Relaxed surfaces of ScClBr2 (C2/m)

Miller indices refer to the conventional cell with roughly a = 13.7 Å, b = 3.8 Å, c = 9.7 Å, beta = 114.4°. A slab's termination, or an adsorbate's site, needn't be the most stable one. Unless it was free, the lattice is the bulk crystal's, which may come from another functional.

A (100) slab (8 Br, 4 Cl and 4 Sc atoms), relaxed in r2SCAN+rVV10:
16
Lattice="3.7855 0 0 0 9.5257 0 0 0 24.7545" pbc="T T F"
Br 0 2.574 7.432
Br 0 6.337 7.464
Cl 1.893 9.215 8.478
Sc 1.893 2.076 9.208
Sc 1.893 6.834 9.243
Cl 1.893 4.449 9.983
Br 0 1.58 10.984
Br 0 7.32 11.023
Br 1.893 3.678 13.731
Br 1.893 9.418 13.77
Cl 0 6.549 14.771
Sc 0 4.163 15.512
Sc 0 8.922 15.547
Cl 0 1.783 16.276
Br 1.893 4.661 17.29
Br 1.893 8.424 17.322
